Relaxed structures from a DFT study of gaseous n-C4H10; name: butane

They can include metastable forms and fragments. An ion may have rearranged or come apart. Learned potentials proposed many of the starting structures.

The neutral form of the molecule with SMILES CCCC (4 C and 10 H atoms, singlet), relaxed in ωB97X-D3(BJ):
14
pbc="F F F"
C 1.946 0.206 0.108
C 0.545 -0.303 0.443
C -0.545 0.303 -0.443
C -1.946 -0.206 -0.108
H 2.01 1.3 0.227
H 2.215 -0.03 -0.935
H 2.709 -0.246 0.761
H 0.517 -1.404 0.35
H 0.313 -0.084 1.501
H -0.313 0.084 -1.501
H -0.517 1.404 -0.35
H -2.01 -1.3 -0.227
H -2.709 0.246 -0.761
H -2.215 0.03 0.935

The cation of the molecule with SMILES CCCC (4 C and 10 H atoms, charge +1, doublet), relaxed in ωB97X-D3(BJ):
14
pbc="F F F"
C 1.826 0.628 -0.451
C 0.871 -0.185 0.324
C -0.872 0.186 -0.325
C -1.825 -0.629 0.451
H 1.716 1.712 -0.304
H 1.875 0.366 -1.518
H 2.815 0.35 -0.013
H 0.856 -1.268 0.14
H 0.69 0.101 1.37
H -0.693 -0.097 -1.372
H -0.856 1.269 -0.137
H -1.713 -1.713 0.304
H -2.815 -0.354 0.013
H -1.875 -0.367 1.517
